Relaxed structures: amorphous Si57Zr17Al14Ti12 oxide

A learned potential made each cell by melting and quenching, and DFT then relaxed it at 0 K.

A cell of the glass, with its volume free (Al4O64Si19Ti4Zr6), relaxed in r2SCAN+rVV10:
97
Lattice="11.1644 0 0 0 11.1644 0 0 0 11.1644" pbc="T T T"
Al 2.809 0.473 0.201
O 6.788 4.531 0.167
O 6.29 9.711 0.215
Si 5.293 4.127 0.659
O 2.04 10.11 0.715
O 4.482 5.539 0.901
Si 2.963 6.018 1.02
O 2.872 7.662 1.122
O 9.048 3.805 1.418
O 2.367 1.107 1.75
Si 6.881 9.94 1.697
O 7.504 0.23 1.933
O 8.081 8.85 1.921
O 5.371 3.418 2.133
O 10.358 11.038 2.063
O 8.579 6.291 2.182
O 2.327 5.841 2.501
Si 9.274 4.893 2.584
Zr 0.942 10.711 2.683
O 5.69 9.61 2.783
Al 8.89 0.207 2.964
O 2.426 3.443 3.002
O 10.817 5.06 2.967
Si 8.317 7.659 2.998
Si 2.673 1.898 3.137
O 1.405 8.912 3.339
Ti 2.473 7.477 3.525
O 4.188 1.58 3.625
Si 5.303 2.79 3.617
O 8.443 4.289 3.838
O 6.907 7.534 3.839
O 9.351 1.709 3.92
O 9.622 7.934 3.927
O 1.486 1.167 4.005
O 6.766 2.215 4.015
Zr 1.276 4.716 4.016
O 4.199 7.804 3.955
Si 5.635 8.537 4.009
Si 8.21 2.818 4.407
O 8.339 10.378 4.375
O 10.982 10.78 4.628
O 4.824 3.818 4.782
O 1.704 6.556 4.817
Al 10.977 1.45 4.854
O 0.227 3.239 5.044
Zr 10.237 9.08 5.432
O 5.77 9.273 5.476
O 2.399 4.134 5.917
Ti 7.53 10.082 5.929
O 8.345 2.99 5.994
Si 4.031 4.26 6.128
O 4.397 5.851 6.289
O 8.24 8.302 6.292
O 7.979 5.613 6.467
O 10.545 1.588 6.592
O 6.502 0.134 6.678
O 0.357 8.296 6.694
O 9.337 10.444 6.876
Zr 0.801 3.297 7.048
Si 8.483 4.189 7.048
O 3.737 8.557 7.245
Ti 4.979 10.354 7.235
Si 7.903 7.044 7.28
O 1.756 1.648 7.485
O 4.427 3.475 7.47
O 10.062 4.37 7.602
Ti 4.585 6.998 7.618
O 4.024 0.527 7.708
Si 9.809 0.61 7.675
O 6.367 7.208 7.844
Zr 1.726 8.261 8.094
O 8.508 1.255 8.303
O 7.57 3.747 8.298
O 1.846 10.211 8.255
O 9.023 6.983 8.409
Si 1.391 0.531 8.614
O 1.881 3.96 8.741
O 3.098 6.429 8.696
O 10.938 0.453 8.836
O 0.572 6.188 8.813
O 5.711 9.913 8.833
Al 10.04 5.705 8.937
Zr 4.152 2.222 8.995
O 6.046 1.769 9.098
Si 7.544 2.289 9.058
Si 1.925 5.443 9.352
O 2.148 1.178 9.918
O 1.409 8.254 10.095
O 9.328 4.974 10.308
Si 5.138 10.066 10.333
O 3.916 8.969 10.354
O 8.21 2.537 10.505
O 4.423 0.31 10.743
O 4.426 3.283 10.74
O 2.07 5.448 10.969
Si 8.345 4.023 11.142
Si 2.508 8.742 11.128

A cell of the glass, with its volume free (Al6O65Si19Ti4Zr5), relaxed in r2SCAN+rVV10:
99
Lattice="11.1042 0 0 0 11.1042 0 0 0 11.1042" pbc="T T T"
Si 6.896 0.177 0.04
O 2.505 0.402 0.032
O 7.643 7.66 0.058
Si 6.097 8.268 0.132
O 8.437 3.138 0.298
O 9.681 5.945 0.639
O 2.283 4.636 0.661
O 9.937 9.827 0.726
Si 8.376 6.824 1.184
Si 2.267 7.543 1.416
O 4.889 3.85 1.472
O 7.179 0.382 1.619
O 5.591 7.929 1.622
Zr 9.293 4.055 1.727
O 2.775 9.064 1.671
Zr 2.676 10.991 1.845
O 7.617 5.575 1.925
O 4.553 0.322 2.193
Ti 3.369 4.303 2.2
O 3.338 6.525 2.216
O 0.77 7.475 2.172
O 10.795 2.976 2.375
O 2.352 2.614 2.498
O 8.746 7.709 2.519
Zr 10.169 9.272 2.576
Si 6.022 0.574 2.747
O 0.644 10.676 2.812
Al 4.705 7.463 3.046
O 6.163 2.122 3.224
Si 0.962 2.829 3.343
O 10.057 5.643 3.54
O 8.132 3.852 3.646
Al 0.349 6.701 3.731
O 9.022 10.355 3.668
Zr 8.152 5.965 3.941
O 3.63 4.628 4.01
O 6.428 10.711 3.983
O 3.967 8.576 4.14
Si 0.934 0.102 4.346
Si 7.217 2.674 4.314
O 1.118 4.105 4.306
O 5.895 6.757 4.272
O 0.716 1.659 4.427
O 2.541 10.823 4.365
O 10.743 8.162 4.509
O 1.742 6.443 4.698
Si 7.894 10.918 4.688
O 8.13 1.433 4.831
Si 2.334 4.985 4.935
Si 3.16 9.473 5.146
O 6.352 3.31 5.523
O 0.065 10.517 5.505
O 1.879 8.77 5.836
Si 0.281 8.927 5.823
O 7.637 6.09 5.869
Si 6.092 6.605 5.923
O 7.896 10.134 6.066
O 4.077 10.05 6.315
O 2.613 4.67 6.499
O 5.533 1.045 6.67
O 4.99 5.718 6.691
Si 5.933 2.593 6.922
O 6.046 7.928 6.918
O 10.694 8.489 7.184
Al 7.171 9.298 7.344
Si 3.927 4.756 7.446
Si 4.664 11.029 7.435
O 4.616 3.305 7.537
O 7.181 2.659 7.896
O 3.245 7.883 8.219
O 5.695 9.964 8.202
O 3.575 0.493 8.428
Al 4.892 8.266 8.389
O 8.344 8.718 8.424
Si 9.926 8.75 8.597
O 9.769 2.383 8.89
O 3.454 5.208 8.954
O 9.15 5.187 9.005
O 10.412 10.169 9.238
O 1.374 2.309 9.35
O 1.125 5.622 9.264
Al 2.547 6.79 9.327
Zr 8.141 3.492 9.377
O 10.425 7.58 9.605
Al 2.828 1.31 9.719
Si 10.939 2.352 9.954
O 6.263 4.222 10.022
Ti 10.47 5.83 9.956
O 5.341 7.67 9.951
Ti 2.013 4.109 10.128
O 3.591 2.863 10.189
O 8.296 0.184 10.341
O 6.003 1.441 10.632
Si 9.843 10.863 10.591
O 0.007 3.84 10.68
O 10.739 1.076 10.938
Ti 5.29 3.114 10.908
O 2.238 7.282 10.954
O 6.139 9.876 10.992

A cell of the glass, with its volume free (Al4O64Si19Ti4Zr6), relaxed in r2SCAN+rVV10:
97
Lattice="11.047 0 0 0 11.047 0 0 0 11.047" pbc="T T T"
O 8.016 8.712 0.054
O 5.696 10.291 0.162
O 0.661 9.343 0.256
Al 6.569 0.653 0.667
O 9.97 2.362 0.752
O 5.448 7.375 0.814
O 3.251 2.384 0.856
Si 5.377 5.805 1.061
O 3.396 10.685 1.17
Zr 6.716 8.847 1.429
Al 2.447 6.442 1.65
O 0.479 0.497 1.917
O 6.636 5.22 1.908
Zr 1.654 9.967 1.856
O 5.848 1.608 2.042
O 4.005 5.544 1.97
Si 10.584 1.761 2.117
Ti 3.958 1.403 2.249
O 7.349 10.776 2.155
O 2.453 7.967 2.502
O 0.449 2.952 2.7
O 1.651 5.284 2.737
O 7.554 7.881 2.913
Ti 7.542 1.238 3.22
O 9.35 1.427 3.152
O 3.78 2.859 3.398
Si 6.784 4.673 3.396
O 3.069 0.501 3.556
O 7.61 3.282 3.592
Si 0.78 4.213 3.615
Ti 3.572 4.721 3.709
O 1.246 9.652 3.896
O 5.366 4.724 4.134
O 4.736 8.846 4.1
O 7.864 5.63 4.219
Si 7.966 7.303 4.332
O 10.474 4.684 4.351
Zr 2.741 8.198 4.57
O 1.936 3.749 4.672
O 9.48 7.688 4.667
O 7.12 0.963 4.927
O 3.254 6.084 4.895
Zr 2.764 1.841 5.037
O 0.895 0.972 5.2
Zr 8.913 3.962 5.286
Si 0.904 10.427 5.301
O 1.063 7.474 5.426
O 6.824 7.654 5.422
Si 5.465 8.547 5.514
O 4.672 1.667 5.735
Si 10.618 7.971 5.825
O 10.712 9.625 5.972
Si 6.214 1.647 6.109
O 2.338 10.035 6.117
O 6.817 3.209 6.194
O 4.194 7.87 6.325
O 5.946 9.851 6.332
O 9.853 3.111 6.736
O 8.077 5.223 6.863
O 5.428 5.487 6.943
Ti 3.706 6.007 6.867
O 2.973 4.269 6.978
O 10.104 7.212 7.102
Si 6.644 4.503 7.216
O 2.59 1.66 7.316
O 6.533 0.945 7.537
Si 6.175 10.417 7.833
Si 2.404 3.166 7.998
Al 9.12 6.208 8.046
Zr 2.757 10.76 8.016
Si 10.312 3.421 8.29
O 0.866 3.271 8.388
O 3.142 6.597 8.468
O 4.73 10.29 8.562
O 6.528 3.865 8.664
O 7.312 9.693 8.678
O 9.909 4.878 8.782
O 1.049 10.426 8.844
O 8.098 7.192 9.002
O 9.576 2.315 9.214
O 0.939 7.828 9.196
O 9.798 9.295 9.346
O 3.292 3.27 9.352
Si 8.304 8.7 9.504
Si 2.44 7.43 9.683
Si 0.308 9.244 9.715
O 3.335 0.706 9.879
O 3.18 8.874 9.916
Si 6.31 3.648 10.231
Si 3.771 2.171 10.405
O 5.453 2.228 10.462
Si 8.854 2.26 10.647
Al 4.083 10.216 10.563
O 7.974 0.941 10.8
O 5.398 4.86 10.793
O 7.766 3.488 10.893
O 2.383 6.535 11.01

A cell of the glass, with its volume free (Al4O64Si19Ti4Zr6), relaxed in r2SCAN+rVV10:
97
Lattice="11.013 0 0 0 11.013 0 0 0 11.013" pbc="T T T"
O 7.888 3.313 0.009
O 3.387 10.059 0.006
O 4.646 4.721 0.24
O 8.895 7.133 0.292
Si 8.775 8.764 0.259
O 1.064 9.074 0.523
Si 3.6 5.911 0.706
Si 8.098 1.95 0.837
Si 10.26 6.422 0.86
O 10.049 4.849 1.028
Ti 1.927 2.137 1.06
O 9.668 2.065 1.243
Si 2.279 9.939 1.177
O 5.709 10.921 1.331
O 2.336 5.264 1.414
O 1.726 0.415 1.543
O 4.339 7.049 1.595
O 9.252 9.337 1.711
Si 10.122 3.491 1.903
O 7.226 1.826 2.2
O 10.685 7.235 2.197
O 0.651 3.247 2.292
O 2.995 2.868 2.366
O 2.908 9.188 2.443
Si 6.164 0.71 2.69
Si 3.968 8.026 2.839
Al 1.917 4.405 2.881
Si 9.951 8.497 2.944
O 9.156 3.738 3.162
O 5.314 8.748 3.365
O 4.928 1.33 3.491
O 10.938 9.53 3.788
O 6.891 10.712 3.771
O 1.251 5.604 3.996
O 8.883 7.915 3.986
O 3.496 4.65 4.118
O 3.379 7.26 4.092
Zr 3.615 2.577 4.323
O 6.843 3.732 4.526
Si 5.995 9.596 4.527
Si 8.469 3.466 4.571
Si 2.644 5.967 4.734
O 1.638 2.908 4.834
O 8.68 1.967 5.153
Si 10.966 9.821 5.403
O 2.819 0.896 5.574
O 9.028 4.581 5.602
Al 8.46 8.269 5.608
O 4.955 10.33 5.593
O 6.758 8.737 5.659
O 0.116 0.408 5.909
Si 6.118 4.056 5.927
O 9.401 9.751 5.949
O 4.66 3.271 6.044
O 0.851 8.755 6.167
Ti 1.084 2.043 6.261
O 2.558 6.318 6.293
O 6.135 5.594 6.355
Si 3.812 0.056 6.477
Zr 8.948 0.749 6.671
O 10.856 3.248 6.862
Si 10.034 4.694 6.88
O 10.953 5.964 6.868
Al 1.159 7.175 6.871
O 8.64 7.264 6.971
O 6.724 3.161 7.204
O 7.31 10.886 7.289
O 4.554 1.035 7.592
O 3.575 9.906 7.613
Zr 5.864 9.671 7.716
Al 5.04 2.687 7.805
Zr 7.222 6.332 7.859
O 1.999 1.986 7.952
O 8.943 4.753 8.161
O 9.061 1.755 8.351
O 6.246 7.947 8.431
O 1.321 7.61 8.643
O 3.997 3.899 8.753
Zr 7.922 3.192 9.043
O 1.495 4.909 9.004
O 1.347 10.506 9.24
Ti 2.086 3.191 9.318
O 6.471 5.04 9.334
Zr 3.291 0.13 9.419
O 5.846 2.632 9.526
O 5.52 10.59 9.625
Si 1.579 6.347 9.691
Ti 0.523 9.063 9.827
Si 5.222 4.149 9.868
O 9.743 9.285 10.047
O 3.034 6.614 10.351
O 3.129 1.893 10.49
O 0.937 2.905 10.681
O 0.34 6.676 10.688
O 7.695 0.709 10.867
Si 6.486 10.606 10.948
O 7.243 9.174 10.988

A cell of the glass, with its volume free (Al6O65Si19Ti4Zr5), relaxed in r2SCAN+rVV10:
99
Lattice="11.4076 0 0 0 11.4076 0 0 0 11.4076" pbc="T T T"
Si 5.61 3.663 0.045
O 10.052 2.814 0.061
Ti 0.257 3.391 0.194
Al 4.778 9.895 0.437
Al 8.511 3.513 0.559
O 3.293 8.939 0.572
Zr 3.951 6.926 0.673
Al 1.724 9.811 0.663
O 8.878 5.147 1.048
O 2.243 6.243 1.451
O 5.56 3.384 1.659
Ti 8.722 9.047 1.732
O 0.886 3.965 1.832
O 8.07 2.561 1.926
O 10.463 9.265 1.915
O 5.109 10.414 2.01
O 10.993 6.21 2.244
Si 1.069 5.514 2.289
Si 9.385 6.012 2.255
O 5.076 6.933 2.293
O 1.399 10.086 2.341
O 7.741 10.45 2.293
O 8.582 7.386 2.493
Si 6.641 2.607 2.617
Si 6.294 10.948 2.895
O 6.185 1.147 3.092
Si 0.112 9.6 3.125
O 9.026 5.119 3.697
O 1.406 5.712 3.913
Si 5.137 6.572 3.854
O 6.777 3.538 3.969
O 0.496 8.27 3.997
O 4.25 5.224 4.079
O 10.707 10.6 4.105
O 6.667 6.191 4.333
O 6.219 10.261 4.349
Si 7.512 4.858 4.411
Si 0.72 6.957 4.861
O 4.582 7.69 4.852
Al 10.016 4.868 5.244
O 2.624 3.464 5.298
Ti 2.988 5.146 5.35
O 10.866 3.42 5.424
O 10.791 6.357 5.507
O 8.571 9.982 5.584
Si 10.091 10.573 5.615
Si 7.007 10.365 5.724
O 1.369 0.716 5.905
O 8.262 4.623 5.9
O 1.975 6.996 5.892
O 3.035 9.855 6.054
Al 2.626 1.929 6.154
O 10.02 0.636 6.264
O 6.772 0.389 6.398
O 4.257 1.44 6.413
Zr 3.649 8.128 6.538
O 11.112 9.651 6.491
O 6.271 9.236 6.641
O 6.459 2.89 6.79
Zr 10.977 2.221 6.914
O 3.843 5.626 6.946
Si 5.722 1.443 7.031
Zr 1.396 10.494 7.064
Si 7.773 3.658 7.266
O 1.62 2.484 7.493
O 9.115 2.933 7.668
O 7.779 7.218 7.675
Si 6.56 8.295 7.89
O 5.119 7.547 8.08
O 7.144 4.789 8.304
O 2.27 8.875 8.256
O 0.078 4.165 8.375
O 5.704 1.199 8.63
O 0.794 0.153 8.75
Si 7.962 6.096 8.849
O 0.44 6.753 8.831
Al 1.637 3.455 8.871
Zr 4.394 5.613 8.943
O 3.068 4.296 9.168
O 9.462 5.7 9.19
O 6.935 9.137 9.22
O 3.196 0.96 9.295
Si 11.047 5.44 9.269
Ti 1.654 7.867 9.606
Si 1.715 0.746 9.936
Si 4.711 1.076 9.898
O 3.238 6.895 10.02
O 7.158 6.686 10.128
O 1.242 2.357 10.275
Si 7.043 8.266 10.59
O 4.767 2.47 10.738
O 5.019 11.166 10.734
O 0.185 4.991 10.757
O 7.129 3.63 10.923
O 0.901 8.727 10.933
O 4.909 5.138 11.094
O 1.762 11.372 11.31
O 5.656 8.378 11.405
O 8.34 8.732 11.396

A cell of the glass, with its volume free (Al4O64Si19Ti4Zr6), relaxed in r2SCAN+rVV10:
97
Lattice="10.9207 0 0 0 10.9207 0 0 0 10.9207" pbc="T T T"
O 1.073 0.824 0.244
O 10.511 3.34 0.176
O 9.158 1.177 0.416
Al 4.859 1.429 0.669
O 5.251 3.224 0.772
O 1.412 5.14 0.785
O 7.929 3.309 1.032
Si 3.933 8.395 0.974
O 9.307 8.786 0.981
O 2.84 9.619 0.987
Si 9.393 2.619 1.094
O 3.084 7.063 1.35
O 0.369 7.309 1.728
Ti 1.643 10.812 1.686
Zr 6.619 4.777 1.81
Si 1.694 6.399 1.78
O 7.7 6.408 1.799
Ti 9.495 6.712 1.829
O 5.158 0.462 2.031
O 4.966 8.73 2.198
Si 9.665 9.472 2.44
O 8.738 10.778 2.543
O 0.273 9.949 2.562
O 2.371 1.156 2.715
O 9.801 2.683 2.674
O 9.916 5.27 2.86
Si 5.233 10.119 2.991
O 5.132 5.187 3.119
O 1.858 5.864 3.283
O 9.111 8.216 3.376
Si 9.281 3.954 3.559
O 7.65 4.154 3.631
O 6.677 9.996 3.761
Si 7.882 0.169 3.865
O 7.349 1.654 3.954
O 4.094 10.347 4.143
Zr 2.807 1.871 4.525
O 4.771 2.467 4.452
Si 5.25 5.945 4.534
O 6.254 7.165 4.514
Si 2.263 5.41 4.735
Ti 6.401 2.975 4.83
Al 7.923 7.687 4.764
O 2.377 3.841 4.85
O 9.009 10.838 5.035
O 9.914 3.714 5.073
O 3.679 6.255 5.149
O 0.793 1.61 5.154
O 8.919 6.331 5.29
O 5.691 4.835 5.692
Si 4.146 10.413 5.78
Si 10.802 2.598 5.926
O 1.26 6.12 5.865
O 3.246 0.77 6.143
O 7.726 8.738 6.131
O 5.682 10.566 6.229
O 3.481 9.026 6.28
O 6.921 2.621 6.484
Si 9.292 0.103 6.599
Zr 10.092 5.621 6.588
O 9.606 1.784 6.812
Zr 2.617 7.451 6.916
O 0.526 3.625 7.023
Si 6.818 9.712 7.025
O 10.58 10.283 7.183
O 7.935 10.886 7.451
Al 8.214 2.752 7.598
Zr 4.955 4.968 7.609
O 2.964 4.432 7.733
O 8.765 4.404 7.789
O 9.708 6.797 8.027
O 1.245 8.314 7.954
O 4.048 6.847 8.131
Si 1.609 3.774 8.287
O 6.069 9.06 8.254
O 6.388 6.256 8.415
Si 0.526 9.672 8.437
O 5.534 3.506 8.751
O 1.68 10.711 8.892
O 1.747 2.373 9.031
Al 5.419 7.69 9.017
O 8.023 2.188 9.241
O 0.749 4.813 9.214
Zr 8.303 6.002 9.221
O 10.418 9.298 9.625
Si 2.081 1.026 9.891
O 8.066 7.805 9.936
O 8.046 10.306 9.996
Si 7.928 0.925 10.317
Ti 6.449 3.265 10.269
Si 8.987 9.049 10.317
O 3.575 1.134 10.466
O 6.888 5.003 10.581
O 4.749 8.092 10.554
O 6.403 1.252 10.721
Si 0.174 4.799 10.743
O 9.805 5.818 10.889
